Relaxed structures from a DFT study of the surface groups on Ge(111), with one Cl on each top Ge atom

They can include metastable forms, forms that only their symmetry keeps from distorting, and reference structures, such as a clean host or a free molecule. Many lattices were held, and may come from another functional. Learned potentials proposed many of the starting structures, and made any amorphous part.

A slab (9 Cl, 54 Ge and 9 H atoms), relaxed in r2SCAN+rVV10 with the first 27 atoms held:
72
Lattice="11.9997 0 0 -5.9999 10.3921 0 0 0 21" pbc="T T F"
H 0 0 4.75
H 4 0 4.75
H 8 0 4.75
H -2 3.464 4.75
H 2 3.464 4.75
H 6 3.464 4.75
H -4 6.928 4.75
H 0 6.928 4.75
H 4 6.928 4.75
Ge 0 0 6.291
Ge 4 0 6.291
Ge 8 0 6.291
Ge -2 3.464 6.291
Ge 2 3.464 6.291
Ge 6 3.464 6.291
Ge -4 6.928 6.291
Ge 0 6.928 6.291
Ge 4 6.928 6.291
Ge 0 2.309 7.107
Ge 4 2.309 7.107
Ge 8 2.309 7.107
Ge -2 5.773 7.107
Ge 2 5.773 7.107
Ge 6 5.773 7.107
Ge -4 9.237 7.107
Ge 0 9.237 7.107
Ge 4 9.237 7.107
Ge 0.002 2.308 9.548
Ge 4.002 2.308 9.548
Ge 8.002 2.308 9.548
Ge -1.998 5.772 9.548
Ge 2.002 5.772 9.548
Ge 6.002 5.772 9.548
Ge -3.998 9.236 9.548
Ge 0.002 9.236 9.548
Ge 4.002 9.236 9.548
Ge 2.003 1.153 10.373
Ge 6.003 1.153 10.373
Ge 10.003 1.153 10.373
Ge 0.003 4.617 10.373
Ge 4.003 4.617 10.373
Ge 8.003 4.617 10.373
Ge -1.997 8.081 10.373
Ge 2.003 8.081 10.373
Ge 6.003 8.081 10.373
Ge 2.001 1.154 12.826
Ge 6 1.154 12.826
Ge 10 1.154 12.826
Ge 0.001 4.618 12.826
Ge 4 4.618 12.826
Ge 8 4.618 12.826
Ge -1.999 8.082 12.826
Ge 2.001 8.082 12.826
Ge 6 8.082 12.826
Ge 0.001 -0.001 13.604
Ge 4.001 -0.001 13.604
Ge 8.001 -0.001 13.604
Ge -1.998 3.463 13.604
Ge 2.001 3.463 13.604
Ge 6.001 3.463 13.604
Ge -3.998 6.927 13.604
Ge 0.001 6.927 13.604
Ge 4.001 6.927 13.604
Cl -1.997 3.462 15.76
Cl 2.003 3.462 15.761
Cl 6.003 3.462 15.761
Cl -3.997 6.926 15.761
Cl 0.003 6.926 15.761
Cl 4.003 6.926 15.761
Cl -5.997 10.391 15.761
Cl -1.997 10.39 15.761
Cl 2.003 10.391 15.761

A slab (9 Cl, 54 Ge and 9 H atoms), relaxed in rev-vdW-DF2 with the first 27 atoms held:
72
Lattice="11.9997 0 0 -5.9999 10.3921 0 0 0 21" pbc="T T F"
H 0 0 4.75
H 4 0 4.75
H 8 0 4.75
H -2 3.464 4.75
H 2 3.464 4.75
H 6 3.464 4.75
H -4 6.928 4.75
H 0 6.928 4.75
H 4 6.928 4.75
Ge 0 0 6.291
Ge 4 0 6.291
Ge 8 0 6.291
Ge -2 3.464 6.291
Ge 2 3.464 6.291
Ge 6 3.464 6.291
Ge -4 6.928 6.291
Ge 0 6.928 6.291
Ge 4 6.928 6.291
Ge 0 2.309 7.107
Ge 4 2.309 7.107
Ge 8 2.309 7.107
Ge -2 5.773 7.107
Ge 2 5.773 7.107
Ge 6 5.773 7.107
Ge -4 9.237 7.107
Ge 0 9.237 7.107
Ge 4 9.237 7.107
Ge 0.004 2.307 9.583
Ge 4.004 2.307 9.583
Ge 8.004 2.307 9.583
Ge -1.996 5.771 9.583
Ge 2.004 5.771 9.583
Ge 6.004 5.771 9.583
Ge -3.996 9.235 9.583
Ge 0.004 9.235 9.583
Ge 4.004 9.235 9.583
Ge 2.006 1.151 10.446
Ge 6.006 1.151 10.446
Ge 10.006 1.151 10.446
Ge 0.007 4.615 10.446
Ge 4.006 4.615 10.446
Ge 8.006 4.615 10.446
Ge -1.993 8.079 10.446
Ge 2.006 8.079 10.446
Ge 6.006 8.079 10.446
Ge 2.005 1.152 12.933
Ge 6.005 1.152 12.933
Ge 10.005 1.152 12.933
Ge 0.005 4.616 12.933
Ge 4.005 4.616 12.933
Ge 8.005 4.616 12.933
Ge -1.995 8.08 12.933
Ge 2.005 8.08 12.933
Ge 6.005 8.08 12.933
Ge -1.993 3.46 13.744
Ge 2.007 3.461 13.745
Ge 6.006 3.461 13.744
Ge -3.994 6.924 13.744
Ge 0.006 6.925 13.744
Ge 4.006 6.925 13.744
Ge -5.993 10.388 13.744
Ge -1.993 10.389 13.745
Ge 2.006 10.388 13.744
Cl -1.995 3.46 15.918
Cl 2.006 3.463 15.919
Cl 6.005 3.463 15.918
Cl -3.995 6.924 15.918
Cl 0.006 6.925 15.918
Cl 4.006 6.927 15.918
Cl -5.994 10.388 15.918
Cl -1.994 10.391 15.919
Cl 2.006 10.388 15.918

A slab (9 Cl, 54 Ge and 9 H atoms), relaxed in PBEsol with the first 27 atoms held:
72
Lattice="11.9997 0 0 -5.9999 10.3921 0 0 0 21" pbc="T T F"
H 0 0 4.75
H 4 0 4.75
H 8 0 4.75
H -2 3.464 4.75
H 2 3.464 4.75
H 6 3.464 4.75
H -4 6.928 4.75
H 0 6.928 4.75
H 4 6.928 4.75
Ge 0 0 6.291
Ge 4 0 6.291
Ge 8 0 6.291
Ge -2 3.464 6.291
Ge 2 3.464 6.291
Ge 6 3.464 6.291
Ge -4 6.928 6.291
Ge 0 6.928 6.291
Ge 4 6.928 6.291
Ge 0 2.309 7.107
Ge 4 2.309 7.107
Ge 8 2.309 7.107
Ge -2 5.773 7.107
Ge 2 5.773 7.107
Ge 6 5.773 7.107
Ge -4 9.237 7.107
Ge 0 9.237 7.107
Ge 4 9.237 7.107
Ge 0.006 2.306 9.558
Ge 4.006 2.306 9.558
Ge 8.006 2.306 9.558
Ge -1.994 5.77 9.558
Ge 2.006 5.77 9.558
Ge 6.006 5.77 9.558
Ge -3.994 9.234 9.558
Ge 0.006 9.234 9.558
Ge 4.006 9.234 9.558
Ge 2.008 1.15 10.395
Ge 6.008 1.15 10.395
Ge 10.007 1.15 10.395
Ge 0.008 4.614 10.395
Ge 4.008 4.614 10.395
Ge 8.007 4.614 10.395
Ge -1.992 8.078 10.395
Ge 2.008 8.078 10.395
Ge 6.008 8.079 10.395
Ge 2.003 1.153 12.859
Ge 6.003 1.153 12.859
Ge 10.003 1.153 12.859
Ge 0.003 4.617 12.859
Ge 4.003 4.617 12.859
Ge 8.003 4.617 12.859
Ge -1.997 8.081 12.859
Ge 2.003 8.081 12.859
Ge 6.003 8.081 12.859
Ge -1.996 3.461 13.648
Ge 2.005 3.461 13.648
Ge 6.004 3.461 13.648
Ge -3.996 6.926 13.648
Ge 0.005 6.925 13.648
Ge 4.004 6.925 13.648
Ge -5.995 10.389 13.648
Ge -1.995 10.389 13.648
Ge 2.005 10.389 13.648
Cl -1.994 3.46 15.805
Cl 2.005 3.46 15.805
Cl 6.005 3.461 15.805
Cl -3.995 6.925 15.805
Cl 0.006 6.924 15.804
Cl 4.005 6.926 15.805
Cl -5.995 10.389 15.805
Cl -1.994 10.389 15.805
Cl 2.006 10.389 15.804
